Relaxed surfaces of Ni8Ir2Ge (C2/m)

Miller indices refer to the conventional cell with roughly a = 12.9 Å, b = 3.6 Å, c = 5.8 Å, beta = 106.7°. A slab's termination, or an adsorbate's site, needn't be the most stable one. Unless it was free, the lattice is the bulk crystal's, which may come from another functional.

A (112) slab (5 Ge, 10 Ir and 40 Ni atoms, net moment 29.2 μB), relaxed in r2SCAN:
55
Lattice="6.6807 0 0 -0.4263 9.1407 0 0 0 22.6394" pbc="T T F"
Ge 5.681 2.753 7.135
Ni 0.893 1.102 7.176
Ni 3.345 1.947 7.191
Ni 1.409 3.593 7.216
Ni 3.803 4.438 7.233
Ni 6.18 5.263 7.237
Ir 1.891 6.059 7.235
Ni -0.029 7.739 7.194
Ir 2.417 8.599 7.198
Ni 5.212 0.25 7.25
Ni 4.317 6.911 7.254
Ni 6.118 1.395 9.235
Ir 1.92 2.223 9.224
Ni -0.072 3.861 9.231
Ni 2.385 4.711 9.25
Ni 3.8 0.536 9.287
Ni 4.256 3.029 9.262
Ge 4.744 5.516 9.26
Ni 0.438 6.329 9.262
Ni 2.885 7.202 9.267
Ni 5.23 8.022 9.267
Ir 0.886 8.834 9.25
Ni 4.714 1.647 11.321
Ir 0.384 2.461 11.313
Ni 5.175 4.146 11.289
Ir 0.954 4.996 11.326
Ni 3.304 5.81 11.318
Ni 5.67 6.637 11.288
Ni 1.42 7.493 11.301
Ge 3.796 8.299 11.32
Ni 6.172 9.105 11.339
Ni 2.348 0.82 11.351
Ni 2.843 3.312 11.35
Ni 5.133 0.256 13.373
Ni 0.899 1.128 13.377
Ge 3.274 1.941 13.38
Ni 5.633 2.746 13.39
Ni 1.409 3.596 13.409
Ni 3.762 4.428 13.378
Ir 6.098 5.234 13.415
Ni 1.9 6.062 13.404
Ni 4.218 6.921 13.353
Ir 0.025 7.764 13.389
Ni 2.362 8.576 13.373
Ni 3.701 0.547 15.385
Ir 6.127 1.398 15.404
Ni 1.838 2.194 15.402
Ni 4.215 3.02 15.406
Ni -0.071 3.865 15.423
Ni 4.673 5.51 15.449
Ni 2.806 7.207 15.389
Ir 5.174 7.999 15.441
Ni 0.94 8.859 15.445
Ge 2.337 4.704 15.504
Ni 0.444 6.355 15.464

A (51-1) slab (5 Ge, 10 Ir and 40 Ni atoms, net moment 29.3 μB), relaxed in r2SCAN:
55
Lattice="6.7224 0 0 0.4567 9.0808 0 0 0 22.677" pbc="T T F"
Ir 0.93 2.716 7.203
Ni 5.249 3.561 7.192
Ni 2.865 4.437 7.184
Ni 0.462 5.263 7.174
Ni 4.777 6.078 7.235
Ge 2.405 6.893 7.162
Ni 1.432 0.229 7.27
Ni 5.763 1.073 7.26
Ir 3.37 1.912 7.267
Ni 6.66 7.727 7.263
Ni 4.313 8.525 7.26
Ir 5.734 4.985 9.195
Ge 0.012 0.003 9.29
Ni 4.317 0.829 9.285
Ni 1.906 1.623 9.293
Ni 6.226 2.449 9.294
Ni 3.867 3.314 9.279
Ir 1.475 4.137 9.28
Ni 3.328 5.79 9.268
Ni 0.973 6.648 9.252
Ni 5.275 7.483 9.26
Ni 2.874 8.262 9.285
Ni 2.904 0.607 11.331
Ni 0.505 1.396 11.346
Ge 4.811 2.218 11.339
Ni 2.395 3.04 11.331
Ni 6.718 3.83 11.346
Ni 4.324 4.652 11.347
Ni 1.944 5.518 11.35
Ir 3.818 7.196 11.309
Ni 1.412 8 11.327
Ni 5.755 8.866 11.33
Ir 6.261 6.322 11.368
Ir 1.425 0.3 13.397
Ni 5.755 1.123 13.398
Ni 3.396 1.988 13.383
Ni 0.994 2.814 13.384
Ni 5.305 3.608 13.392
Ge 2.888 4.433 13.387
Ni 0.483 5.256 13.392
Ni 4.804 6.035 13.417
Ni 2.384 6.87 13.425
Ni 6.751 7.728 13.409
Ir 4.345 8.533 13.482
Ir 6.252 2.525 15.41
Ni 3.859 3.364 15.417
Ni 1.468 4.208 15.407
Ni 5.766 4.992 15.417
Ni 3.419 5.791 15.414
Ni 5.302 7.44 15.442
Ni 0.035 0 15.493
Ni 4.373 0.876 15.485
Ir 1.97 1.721 15.474
Ge 0.951 6.624 15.515
Ni 2.894 8.254 15.503

A (100) slab (4 Ge, 8 Ir and 32 Ni atoms, net moment 22.4 μB), relaxed in r2SCAN:
44
Lattice="5.687 0 0 0 7.1688 0 0 0 26.7018" pbc="T T F"
Ge 5.664 0 7.341
Ni 4.048 1.758 7.83
Ni 4.048 5.411 7.83
Ni 2.229 0 8.252
Ni 2.346 3.584 8.281
Ni 0.573 1.825 8.791
Ni 0.573 5.344 8.791
Ni 4.596 3.584 9.338
Ni 4.537 0 9.469
Ir 2.835 1.801 9.91
Ir 2.835 5.368 9.91
Ir 1.071 0 10.568
Ir 1.058 3.584 10.555
Ni 5.044 1.794 11.119
Ni 5.044 5.375 11.119
Ni 3.362 0 11.723
Ni 3.375 3.584 11.702
Ni 1.674 1.791 12.264
Ni 1.674 5.378 12.264
Ni 5.652 0 12.784
Ni 5.654 3.584 12.783
Ge 3.929 1.798 13.351
Ge 3.929 5.371 13.351
Ni 2.206 0 13.918
Ni 2.203 3.584 13.919
Ni 0.496 1.791 14.438
Ni 0.496 5.378 14.438
Ni 4.495 0 14.979
Ni 4.482 3.584 15
Ni 2.813 1.794 15.582
Ni 2.813 5.375 15.582
Ir 1.099 0 16.134
Ir 1.112 3.584 16.146
Ir 5.022 1.801 16.792
Ir 5.022 5.368 16.792
Ni 3.32 0 17.233
Ni 3.261 3.584 17.364
Ni 1.597 1.825 17.91
Ni 1.597 5.344 17.91
Ni 5.629 0 18.45
Ni 5.511 3.584 18.421
Ni 3.809 1.758 18.872
Ni 3.809 5.411 18.872
Ge 2.193 0 19.361

A (001) slab (4 Ge, 8 Ir and 32 Ni atoms, net moment 22.7 μB), relaxed in r2SCAN:
44
Lattice="6.6807 0 0 -1.9232 6.906 0 0 0 25.2613" pbc="T T F"
Ge 0.102 0.028 7.38
Ni 2.377 0.66 7.739
Ni 1.416 4.122 7.772
Ni 4.875 1.331 8.184
Ni 3.891 4.826 8.19
Ni 0.532 1.992 8.722
Ni -0.455 5.479 8.724
Ir 2.905 2.662 9.05
Ir 1.895 6.118 9.083
Ni 5.346 3.343 9.561
Ni 4.341 6.796 9.712
Ni 0.965 3.976 10.138
Ni 1.912 0.539 10.22
Ir 4.376 1.236 10.655
Ir 3.432 4.658 10.65
Ni 0.036 1.899 11.168
Ni -0.906 5.305 11.169
Ni 2.406 2.536 11.63
Ni 1.461 5.982 11.628
Ni 4.847 3.21 12.166
Ni 3.882 6.664 12.183
Ge 1.493 0.407 12.632
Ge 0.54 3.879 12.629
Ni 3.865 1.077 13.095
Ni 2.908 4.529 13.078
Ni -0.374 1.751 13.631
Ni -1.352 5.211 13.633
Ni 1.997 2.388 14.093
Ni 1.015 5.888 14.092
Ir 4.337 3.05 14.606
Ir 3.358 6.535 14.611
Ni 0.121 3.748 15.042
Ni 1.067 0.311 15.124
Ni 2.448 4.396 15.549
Ni 3.367 0.944 15.7
Ir 5.808 1.624 16.211
Ir 4.895 5.075 16.178
Ni 1.5 2.294 16.539
Ni 0.564 5.714 16.537
Ni 3.838 2.956 17.077
Ni 2.899 6.367 17.071
Ni 0.616 0.165 17.489
Ni -0.345 3.627 17.522
Ge 1.93 4.259 17.882
